Relaxed structures from a DFT study of F at the coincidence interface of Ir(111) with bcc Ta(110)

They can include metastable forms and reference structures, such as a clean host or a free molecule. Learned potentials proposed many of the starting structures, and made any amorphous part.

A periodic cell (FIr72Ta40), relaxed in r2SCAN with the first 22 atoms held:
113
Lattice="-4.078 7.0634 0 -6.7967 -7.0634 0 -0.947 -0.6161 22.7645" pbc="T T T"
Ta -8.378 -6.227 19.543
Ta -6.576 -2.019 19.515
Ta -7.019 0.836 19.543
Ta -5.216 5.044 19.515
Ta -5.884 -4.932 19.557
Ta -8.95 -3.5 19.553
Ta -9.434 -0.747 19.55
Ta -3.997 -0.747 19.55
Ta -4.524 2.131 19.557
Ta -7.591 3.563 19.553
Ir -7.077 -4.745 21.827
Ir -8.327 -2.372 21.829
Ir -5.56 -2.445 21.777
Ir -2.89 -2.372 21.829
Ir -2.92 2.25 21.818
Ir -8.357 2.25 21.818
Ir -5.717 2.318 21.827
Ir -4.201 4.618 21.777
Ir -7.022 -0.145 21.869
Ir -1.585 -0.145 21.869
Ir -9.772 0.006 21.919
Ir -4.335 0.006 21.919
Ir -7.436 -4.958 1.337
Ir -8.762 -2.604 1.33
Ir -6.056 -2.572 1.305
Ir -3.323 -2.603 1.333
Ir -10.14 -0.248 1.33
Ir -7.455 -0.208 1.347
Ir -4.702 -0.247 1.334
Ir -6.075 2.105 1.337
Ir -4.697 4.492 1.308
Ir -2.015 -0.209 1.35
Ir -8.81 2.158 1.351
Ir -3.373 2.159 1.353
Ir -6.077 -5.723 3.541
Ir -7.422 -3.365 3.539
Ir -4.709 -3.352 3.54
Ir -8.792 -1.018 3.533
Ir -6.076 -1.011 3.536
Ir -3.353 -1.017 3.54
Ir -7.438 1.346 3.545
Ir -4.715 1.34 3.543
Ir -1.999 1.347 3.544
Ir -6.059 3.698 3.538
Ir -3.347 3.711 3.547
Ir -4.712 6.055 3.538
Ir -6.068 -4.152 5.743
Ir -4.713 -1.787 5.74
Ir -1.987 -1.792 5.749
Ir -8.799 0.549 5.743
Ir -7.426 2.918 5.748
Ir -4.704 2.912 5.746
Ir -7.446 -6.498 5.761
Ir -8.788 -4.145 5.756
Ir -10.152 -1.787 5.756
Ir -7.436 -1.79 5.751
Ir -3.356 0.549 5.752
Ir -6.085 0.564 5.753
Ir -6.062 -2.583 7.914
Ir -3.362 -2.544 7.937
Ir -8.777 2.098 7.937
Ir -6.066 2.148 7.945
Ir -4.687 4.468 7.949
Ir -7.426 -4.902 7.966
Ir -8.799 -2.555 7.982
Ir -10.18 -0.199 7.966
Ir -7.454 -0.226 7.98
Ir -4.747 -0.21 7.962
Ir -2.007 -0.232 7.985
Ir -3.332 2.101 7.951
Ir -4.687 -3.399 10.059
Ir -6.071 3.756 10.143
Ir -7.407 -3.281 10.216
Ir -6.121 -1.028 10.205
Ir -7.383 1.347 10.242
Ir -1.927 1.322 10.23
Ir -3.321 3.634 10.156
Ir -4.768 6.001 10.245
Ir -6.082 -5.667 10.269
Ir -8.887 -0.96 10.281
Ir -3.431 -0.981 10.299
Ir -4.717 1.37 10.251
Ta -5.35 -2.66 12.393
Ta -5.772 2.64 12.444
Ta -7.499 -4.323 12.536
Ta -10.944 0.034 12.526
Ta -5.501 -0.01 12.535
Ta -8.58 1.425 12.518
Ta -3.094 1.404 12.524
Ta -3.63 4.349 12.544
Ta -7.968 -1.404 12.58
Ta -2.419 -1.45 12.556
F -7.568 3.62 12.828
Ta -5.952 -4.918 14.9
Ta -8.939 -3.511 14.895
Ta -6.496 -2.098 14.908
Ta -9.47 -0.665 14.92
Ta -4.027 -0.694 14.915
Ta -7.032 0.738 14.896
Ta -1.595 0.715 14.895
Ta -4.548 2.122 14.912
Ta -5.097 4.951 14.92
Ta -7.568 3.546 14.986
Ta -7.42 -4.204 17.207
Ta -5.019 -2.784 17.219
Ta -7.99 -1.366 17.201
Ta -2.555 -1.392 17.198
Ta -10.961 0.032 17.227
Ta -5.523 0.031 17.236
Ta -3.077 1.447 17.203
Ta -8.517 1.469 17.203
Ta -6.044 2.843 17.236
Ta -3.64 4.269 17.199

A periodic cell (FIr72Ta40), relaxed in r2SCAN with the first 22 atoms held:
113
Lattice="-4.078 7.0634 0 -6.7967 -7.0634 0 -0.947 -0.6161 22.7645" pbc="T T T"
Ta -8.378 -6.227 19.543
Ta -6.576 -2.019 19.515
Ta -7.019 0.836 19.543
Ta -5.216 5.044 19.515
Ta -5.884 -4.932 19.557
Ta -8.95 -3.5 19.553
Ta -9.434 -0.747 19.55
Ta -3.997 -0.747 19.55
Ta -4.524 2.131 19.557
Ta -7.591 3.563 19.553
Ir -7.077 -4.745 21.827
Ir -8.327 -2.372 21.829
Ir -5.56 -2.445 21.777
Ir -2.89 -2.372 21.829
Ir -2.92 2.25 21.818
Ir -8.357 2.25 21.818
Ir -5.717 2.318 21.827
Ir -4.201 4.618 21.777
Ir -7.022 -0.145 21.869
Ir -1.585 -0.145 21.869
Ir -9.772 0.006 21.919
Ir -4.335 0.006 21.919
Ir -7.417 -4.973 1.335
Ir -8.742 -2.62 1.331
Ir -6.038 -2.587 1.306
Ir -3.305 -2.619 1.332
Ir -10.123 -0.264 1.331
Ir -4.686 -0.265 1.331
Ir -7.438 -0.228 1.347
Ir -1.999 -0.226 1.35
Ir -8.791 2.145 1.349
Ir -6.056 2.089 1.333
Ir -4.678 4.476 1.309
Ir -3.353 2.143 1.353
Ir -6.04 -5.746 3.538
Ir -7.39 -3.393 3.543
Ir -4.677 -3.381 3.546
Ir -8.759 -1.042 3.541
Ir -6.045 -1.037 3.538
Ir -3.322 -1.045 3.539
Ir -7.409 1.318 3.532
Ir -4.686 1.313 3.538
Ir -1.969 1.323 3.541
Ir -6.027 3.667 3.541
Ir -3.316 3.685 3.543
Ir -4.683 6.028 3.54
Ir -7.399 -6.532 5.746
Ir -6.032 -4.185 5.749
Ir -4.67 -1.824 5.746
Ir -1.942 -1.834 5.747
Ir -8.75 0.516 5.749
Ir -6.041 0.525 5.746
Ir -3.313 0.512 5.746
Ir -7.387 2.876 5.745
Ir -8.749 -4.18 5.756
Ir -10.103 -1.825 5.751
Ir -7.384 -1.828 5.76
Ir -4.664 2.872 5.751
Ir -5.987 -2.642 7.946
Ir -3.302 -2.632 7.933
Ir -1.943 -0.271 7.95
Ir -10.123 -0.238 7.947
Ir -8.738 2.066 7.939
Ir -3.289 2.053 7.948
Ir -4.62 4.414 7.942
Ir -7.385 -4.958 7.976
Ir -8.738 -2.61 7.973
Ir -7.401 -0.272 7.989
Ir -4.698 -0.246 7.95
Ir -6.029 2.094 7.961
Ir -3.319 -1.079 10.075
Ir -6.038 -5.745 10.23
Ir -4.591 -3.483 10.212
Ir -7.339 -3.323 10.186
Ir -6.004 -1.086 10.25
Ir -8.823 -1.043 10.224
Ir -3.228 3.557 10.178
Ir -5.981 3.709 10.15
Ir -4.669 5.957 10.219
Ir -1.891 1.231 10.334
Ir -7.307 1.258 10.291
Ir -4.661 1.293 10.257
Ta -2.276 -1.473 12.404
Ta -6.912 -6.94 12.532
Ta -7.511 -4.237 12.525
Ta -5.138 -2.671 12.522
Ta -5.921 0.281 12.501
Ta -8.659 1.556 12.521
Ta -3.206 1.583 12.545
Ta -6.169 2.912 12.549
Ta -3.665 4.393 12.521
Ta -7.971 -1.42 12.553
F -4.094 -0.613 12.854
Ta -5.983 -4.854 14.893
Ta -8.984 -3.467 14.882
Ta -3.555 -3.429 14.886
Ta -6.544 -2.038 14.922
Ta -9.509 -0.631 14.903
Ta -7.117 0.815 14.937
Ta -1.629 0.788 14.91
Ta -4.638 2.214 14.916
Ta -5.156 5.026 14.893
Ta -4.086 -0.61 15.015
Ta -7.443 -4.181 17.201
Ta -5.022 -2.742 17.193
Ta -8.015 -1.341 17.205
Ta -2.557 -1.345 17.224
Ta -10.985 0.054 17.227
Ta -8.558 1.486 17.205
Ta -3.108 1.47 17.207
Ta -6.089 2.893 17.215
Ta -3.662 4.301 17.186
Ta -5.562 0.073 17.267

A periodic cell (FIr72Ta40), relaxed in r2SCAN with the first 22 atoms held:
113
Lattice="-4.078 7.0634 0 -6.7967 -7.0634 0 -0.947 -0.6161 22.7645" pbc="T T T"
Ta -8.378 -6.227 19.543
Ta -6.576 -2.019 19.515
Ta -7.019 0.836 19.543
Ta -5.216 5.044 19.515
Ta -5.884 -4.932 19.557
Ta -8.95 -3.5 19.553
Ta -9.434 -0.747 19.55
Ta -3.997 -0.747 19.55
Ta -4.524 2.131 19.557
Ta -7.591 3.563 19.553
Ir -7.077 -4.745 21.827
Ir -8.327 -2.372 21.829
Ir -5.56 -2.445 21.777
Ir -2.89 -2.372 21.829
Ir -2.92 2.25 21.818
Ir -8.357 2.25 21.818
Ir -5.717 2.318 21.827
Ir -4.201 4.618 21.777
Ir -7.022 -0.145 21.869
Ir -1.585 -0.145 21.869
Ir -9.772 0.006 21.919
Ir -4.335 0.006 21.919
Ir -7.447 -4.955 1.336
Ir -8.774 -2.599 1.326
Ir -6.068 -2.569 1.307
Ir -3.335 -2.6 1.333
Ir -10.15 -0.243 1.334
Ir -7.464 -0.206 1.349
Ir -4.713 -0.244 1.334
Ir -2.028 -0.207 1.349
Ir -6.087 2.109 1.338
Ir -4.708 4.495 1.305
Ir -4.744 -4.902 1.352
Ir -3.385 2.161 1.352
Ir -6.095 -5.717 3.541
Ir -7.442 -3.361 3.531
Ir -4.728 -3.344 3.543
Ir -8.81 -1.013 3.538
Ir -6.092 -1.005 3.543
Ir -3.371 -1.012 3.541
Ir -4.735 1.345 3.543
Ir -7.456 1.352 3.544
Ir -2.02 1.352 3.549
Ir -6.078 3.704 3.536
Ir -3.367 3.717 3.538
Ir -4.733 6.058 3.539
Ir -6.097 -4.138 5.74
Ir -7.458 -1.787 5.747
Ir -8.822 0.553 5.745
Ir -7.454 2.927 5.744
Ir -4.732 2.92 5.743
Ir -2.02 2.928 5.748
Ir -4.739 -1.779 5.756
Ir -2.018 -1.788 5.753
Ir -6.108 0.57 5.756
Ir -3.382 0.553 5.752
Ir -0.67 0.568 5.753
Ir -3.382 5.281 5.752
Ir -7.464 -4.896 7.945
Ir -8.82 2.122 7.909
Ir -6.094 2.165 7.943
Ir -4.728 4.478 7.949
Ir -6.097 -2.571 7.955
Ir -8.839 -2.548 7.957
Ir -3.397 -2.549 7.97
Ir -10.21 -0.196 7.963
Ir -7.483 -0.221 7.979
Ir -4.77 -0.195 7.965
Ir -2.041 -0.225 7.994
Ir -3.371 2.104 7.95
Ir -4.737 -3.418 10.118
Ir -7.458 1.378 10.11
Ir -3.367 3.646 10.129
Ir -6.148 -5.667 10.223
Ir -7.481 -3.257 10.202
Ir -6.165 -1.024 10.239
Ir -1.973 1.343 10.215
Ir -6.105 3.795 10.232
Ir -4.789 6.023 10.232
Ir -8.904 -0.958 10.344
Ir -3.476 -0.978 10.3
Ir -4.784 1.391 10.267
Ta -8.732 1.622 12.405
Ta -7.431 -4.292 12.522
Ta -4.973 -2.75 12.533
Ta -5.079 -0.13 12.487
Ta -10.91 0.028 12.529
Ta -3.055 1.539 12.524
Ta -6.016 2.719 12.495
Ta -3.623 4.357 12.516
Ta -7.829 -1.479 12.573
Ta -2.371 -1.469 12.553
F -6.971 0.625 12.877
Ta -5.91 -4.917 14.899
Ta -8.896 -3.478 14.865
Ta -6.421 -2.115 14.931
Ta -9.434 -0.67 14.915
Ta -3.945 -0.703 14.941
Ta -1.551 0.744 14.894
Ta -4.518 2.137 14.909
Ta -7.524 3.536 14.867
Ta -5.073 4.954 14.897
Ta -6.968 0.728 15.03
Ta -7.408 -4.202 17.198
Ta -4.976 -2.796 17.206
Ta -7.964 -1.356 17.201
Ta -2.512 -1.379 17.197
Ta -10.939 0.042 17.228
Ta -8.516 1.458 17.236
Ta -3.054 1.452 17.21
Ta -6.043 2.841 17.205
Ta -3.622 4.276 17.183
Ta -5.481 0.027 17.271

A periodic cell (FIr72Ta40), relaxed in r2SCAN with the first 22 atoms held:
113
Lattice="-4.078 7.0634 0 -6.7967 -7.0634 0 -0.947 -0.6161 22.7645" pbc="T T T"
Ta -8.378 -6.227 19.543
Ta -6.576 -2.019 19.515
Ta -7.019 0.836 19.543
Ta -5.216 5.044 19.515
Ta -5.884 -4.932 19.557
Ta -8.95 -3.5 19.553
Ta -9.434 -0.747 19.55
Ta -3.997 -0.747 19.55
Ta -4.524 2.131 19.557
Ta -7.591 3.563 19.553
Ir -7.077 -4.745 21.827
Ir -8.327 -2.372 21.829
Ir -5.56 -2.445 21.777
Ir -2.89 -2.372 21.829
Ir -2.92 2.25 21.818
Ir -8.357 2.25 21.818
Ir -5.717 2.318 21.827
Ir -4.201 4.618 21.777
Ir -7.022 -0.145 21.869
Ir -1.585 -0.145 21.869
Ir -9.772 0.006 21.919
Ir -4.335 0.006 21.919
Ir -7.417 -4.974 1.333
Ir -8.745 -2.619 1.332
Ir -6.039 -2.587 1.309
Ir -3.307 -2.619 1.331
Ir -10.124 -0.265 1.331
Ir -4.687 -0.264 1.332
Ir -7.437 -0.225 1.35
Ir -2.002 -0.227 1.347
Ir -6.059 2.091 1.335
Ir -3.355 2.146 1.349
Ir -4.68 4.477 1.306
Ir -8.792 2.144 1.353
Ir -6.048 -5.749 3.538
Ir -7.389 -3.396 3.541
Ir -4.678 -3.378 3.543
Ir -8.762 -1.044 3.538
Ir -6.045 -1.035 3.54
Ir -3.324 -1.041 3.542
Ir -7.409 1.323 3.541
Ir -4.683 1.318 3.538
Ir -1.974 1.319 3.532
Ir -6.033 3.671 3.543
Ir -3.32 3.684 3.546
Ir -4.688 6.027 3.538
Ir -7.403 -6.537 5.746
Ir -8.75 -4.186 5.745
Ir -10.11 -1.822 5.746
Ir -7.383 -1.833 5.747
Ir -8.754 0.513 5.746
Ir -6.043 0.533 5.747
Ir -3.316 0.517 5.749
Ir -4.675 2.88 5.749
Ir -6.026 -4.19 5.751
Ir -4.669 -1.824 5.751
Ir -1.95 -1.827 5.759
Ir -7.393 2.884 5.756
Ir -8.744 -2.63 7.933
Ir -5.983 -2.648 7.942
Ir -4.689 -0.236 7.948
Ir -8.73 2.055 7.947
Ir -3.304 2.068 7.939
Ir -4.632 4.423 7.946
Ir -7.392 -4.968 7.961
Ir -3.305 -2.609 7.973
Ir -7.384 -0.269 7.95
Ir -1.967 -0.271 7.99
Ir -10.139 -0.244 7.95
Ir -6.029 2.107 7.976
Ir -7.345 -3.353 10.15
Ir -8.76 -1.078 10.076
Ir -4.592 -3.505 10.177
Ir -6.031 -1.105 10.22
Ir -3.39 -1.042 10.225
Ir -4.681 1.32 10.23
Ir -3.236 3.582 10.212
Ir -5.984 3.741 10.186
Ir -4.648 5.978 10.25
Ir -6.024 -5.769 10.258
Ir -7.332 1.233 10.334
Ir -1.873 1.26 10.291
Ta -7.714 -1.471 12.404
Ta -7.282 -6.781 12.5
Ta -7.527 -4.15 12.549
Ta -5.024 -2.668 12.521
Ta -5.553 0.124 12.532
Ta -8.645 1.584 12.545
Ta -3.222 1.558 12.521
Ta -6.151 2.827 12.526
Ta -3.778 4.395 12.522
Ta -2.534 -1.419 12.553
F -9.531 -0.608 12.854
Ta -5.997 -4.849 14.916
Ta -8.993 -3.428 14.885
Ta -6.515 -2.037 14.893
Ta -4.071 -0.629 14.903
Ta -7.066 0.789 14.91
Ta -1.68 0.816 14.938
Ta -4.624 2.21 14.893
Ta -7.625 3.598 14.882
Ta -5.184 5.026 14.922
Ta -9.523 -0.609 15.015
Ta -7.448 -4.17 17.215
Ta -5.021 -2.761 17.186
Ta -7.994 -1.345 17.224
Ta -2.578 -1.34 17.205
Ta -5.548 0.054 17.227
Ta -8.545 1.471 17.207
Ta -3.121 1.486 17.204
Ta -6.084 2.883 17.2
Ta -3.662 4.321 17.193
Ta -11 0.074 17.267

A periodic cell (FIr72Ta40), relaxed in r2SCAN with the first 22 atoms held:
113
Lattice="-4.078 7.0634 0 -6.7967 -7.0634 0 -0.947 -0.6161 22.7645" pbc="T T T"
Ta -8.378 -6.227 19.543
Ta -6.576 -2.019 19.515
Ta -7.019 0.836 19.543
Ta -5.216 5.044 19.515
Ta -5.884 -4.932 19.557
Ta -8.95 -3.5 19.553
Ta -9.434 -0.747 19.55
Ta -3.997 -0.747 19.55
Ta -4.524 2.131 19.557
Ta -7.591 3.563 19.553
Ir -7.077 -4.745 21.827
Ir -8.327 -2.372 21.829
Ir -5.56 -2.445 21.777
Ir -2.89 -2.372 21.829
Ir -2.92 2.25 21.818
Ir -8.357 2.25 21.818
Ir -5.717 2.318 21.827
Ir -4.201 4.618 21.777
Ir -7.022 -0.145 21.869
Ir -1.585 -0.145 21.869
Ir -9.772 0.006 21.919
Ir -4.335 0.006 21.919
Ir -7.422 -4.958 1.333
Ir -8.748 -2.604 1.329
Ir -6.043 -2.571 1.305
Ir -3.309 -2.603 1.33
Ir -10.129 -0.249 1.329
Ir -7.443 -0.21 1.347
Ir -4.69 -0.247 1.334
Ir -2.004 -0.21 1.349
Ir -6.062 2.105 1.334
Ir -8.796 2.159 1.35
Ir -4.683 4.491 1.306
Ir -3.357 2.158 1.352
Ir -6.054 -5.722 3.538
Ir -7.397 -3.366 3.537
Ir -4.686 -3.353 3.54
Ir -8.769 -1.017 3.538
Ir -6.053 -1.01 3.537
Ir -3.331 -1.018 3.54
Ir -7.415 1.347 3.538
Ir -4.694 1.34 3.539
Ir -1.978 1.348 3.542
Ir -6.037 3.697 3.538
Ir -3.325 3.712 3.545
Ir -4.692 6.053 3.535
Ir -7.411 -6.5 5.75
Ir -6.039 -4.151 5.745
Ir -4.679 -1.784 5.746
Ir -8.768 0.548 5.741
Ir -3.326 0.55 5.747
Ir -7.398 2.919 5.747
Ir -4.675 2.911 5.744
Ir -8.757 -4.145 5.751
Ir -10.118 -1.786 5.752
Ir -7.397 -1.794 5.752
Ir -1.956 -1.794 5.751
Ir -6.055 0.564 5.75
Ir -6.004 -2.595 7.925
Ir -3.314 -2.559 7.946
Ir -8.745 2.093 7.927
Ir -3.297 2.1 7.942
Ir -6.032 2.156 7.948
Ir -4.639 4.462 7.944
Ir -7.394 -4.911 7.961
Ir -8.751 -2.557 7.969
Ir -10.143 -0.204 7.963
Ir -7.418 -0.229 7.971
Ir -4.704 -0.196 7.961
Ir -1.966 -0.228 7.973
Ir -4.619 -3.428 10.11
Ir -3.255 3.634 10.149
Ir -7.362 -3.282 10.187
Ir -6.068 -1.021 10.196
Ir -3.398 -0.984 10.245
Ir -7.325 1.317 10.248
Ir -4.694 1.391 10.233
Ir -6.014 3.781 10.184
Ir -4.716 6.012 10.207
Ir -6.05 -5.668 10.272
Ir -8.837 -0.965 10.288
Ir -1.9 1.316 10.269
Ta -4.981 -2.382 12.327
Ta -7.597 -4.302 12.489
Ta -2.418 -1.4 12.542
Ta -10.971 0.021 12.513
Ta -5.617 0.192 12.514
Ta -8.527 1.332 12.483
Ta -3.201 1.469 12.518
Ta -6.135 2.838 12.535
Ta -3.689 4.333 12.518
Ta -7.888 -1.478 12.563
F -5.574 -4.119 13.295
Ta -8.965 -3.502 14.877
Ta -9.483 -0.705 14.901
Ta -4.071 -0.685 14.868
Ta -1.649 0.722 14.876
Ta -7.072 0.756 14.914
Ta -4.612 2.155 14.891
Ta -7.56 3.591 14.909
Ta -5.15 4.955 14.894
Ta -6.54 -2.028 14.957
Ta -6.044 -5.079 15.128
Ta -5.024 -2.8 17.187
Ta -8.013 -1.368 17.214
Ta -2.575 -1.388 17.181
Ta -10.986 0.023 17.23
Ta -5.543 0.027 17.218
Ta -3.111 1.444 17.197
Ta -6.068 2.858 17.204
Ta -3.66 4.267 17.185
Ta -7.47 -4.207 17.252
Ta -8.522 1.441 17.252

A periodic cell (FIr71Ta40), relaxed in r2SCAN with the first 22 atoms held:
112
Lattice="-4.078 7.0634 0 -6.7967 -7.0634 0 -0.947 -0.6161 22.7645" pbc="T T T"
Ta -8.378 -6.227 19.543
Ta -6.576 -2.019 19.515
Ta -7.019 0.836 19.543
Ta -5.216 5.044 19.515
Ta -5.884 -4.932 19.557
Ta -8.95 -3.5 19.553
Ta -9.434 -0.747 19.55
Ta -3.997 -0.747 19.55
Ta -4.524 2.131 19.557
Ta -7.591 3.563 19.553
Ir -7.077 -4.745 21.827
Ir -8.327 -2.372 21.829
Ir -5.56 -2.445 21.777
Ir -2.89 -2.372 21.829
Ir -2.92 2.25 21.818
Ir -8.357 2.25 21.818
Ir -5.717 2.318 21.827
Ir -4.201 4.618 21.777
Ir -7.022 -0.145 21.869
Ir -1.585 -0.145 21.869
Ir -9.772 0.006 21.919
Ir -4.335 0.006 21.919
Ir -7.431 -4.968 1.349
Ir -8.758 -2.614 1.341
Ir -6.053 -2.583 1.316
Ir -3.32 -2.614 1.337
Ir -10.134 -0.255 1.346
Ir -4.699 -0.259 1.339
Ir -6.072 2.094 1.34
Ir -4.693 4.482 1.312
Ir -7.45 -0.22 1.357
Ir -2.015 -0.22 1.359
Ir -8.805 2.149 1.362
Ir -3.368 2.147 1.362
Ir -7.412 -3.383 3.548
Ir -3.347 -1.035 3.547
Ir -4.712 1.322 3.55
Ir -4.709 6.035 3.548
Ir -6.062 -5.735 3.573
Ir -4.701 -3.367 3.554
Ir -8.782 -1.033 3.552
Ir -6.068 -1.028 3.56
Ir -7.43 1.329 3.551
Ir -2 1.328 3.563
Ir -6.054 3.68 3.552
Ir -3.343 3.697 3.555
Ir -7.432 -6.523 5.759
Ir -8.773 -4.163 5.765
Ir -6.057 -4.16 5.771
Ir -10.14 -1.807 5.764
Ir -7.414 -1.815 5.78
Ir -4.709 -1.811 5.775
Ir -1.988 -1.818 5.768
Ir -8.777 0.523 5.774
Ir -6.075 0.536 5.775
Ir -3.352 0.526 5.764
Ir -7.418 2.894 5.768
Ir -4.699 2.887 5.762
Ir -7.408 -4.95 7.958
Ir -8.784 -2.572 7.98
Ir -6.042 -2.595 8.034
Ir -3.375 -2.582 7.991
Ir -1.994 -0.257 7.982
Ir -10.162 -0.224 7.973
Ir -4.74 -0.232 8.005
Ir -8.76 2.07 7.953
Ir -6.056 2.101 7.988
Ir -3.322 2.072 7.952
Ir -4.678 4.435 7.953
Ir -7.422 -0.282 8.061
Ir -7.449 -3.364 10.139
Ir -4.615 -3.514 10.195
Ir -3.398 -1.016 10.202
Ir -4.709 1.338 10.229
Ir -3.308 3.592 10.171
Ir -6.053 3.745 10.193
Ir -6.057 -5.706 10.255
Ir -8.931 -1.056 10.269
Ir -7.339 1.273 10.252
Ir -1.912 1.292 10.276
Ir -4.771 5.98 10.252
F -6.156 -1.325 11.364
Ta -7.41 -4.248 12.519
Ta -4.988 -2.699 12.547
Ta -2.468 -1.373 12.539
Ta -10.948 0.083 12.521
Ta -5.484 0.21 12.521
Ta -8.56 1.489 12.518
Ta -3.112 1.546 12.53
Ta -6.112 2.858 12.541
Ta -3.675 4.396 12.524
Ta -7.923 -1.398 12.57
Ta -8.93 -3.458 14.85
Ta -5.928 -4.882 14.879
Ta -6.475 -2.063 14.898
Ta -9.459 -0.64 14.893
Ta -4.026 -0.625 14.871
Ta -7.024 0.78 14.883
Ta -1.594 0.782 14.893
Ta -4.578 2.187 14.876
Ta -7.577 3.603 14.874
Ta -5.129 5.016 14.884
Ta -7.421 -4.19 17.193
Ta -5 -2.767 17.184
Ta -7.988 -1.352 17.188
Ta -2.549 -1.344 17.185
Ta -10.958 0.053 17.22
Ta -5.521 0.056 17.216
Ta -8.519 1.474 17.195
Ta -3.084 1.474 17.192
Ta -6.06 2.878 17.192
Ta -3.642 4.296 17.174
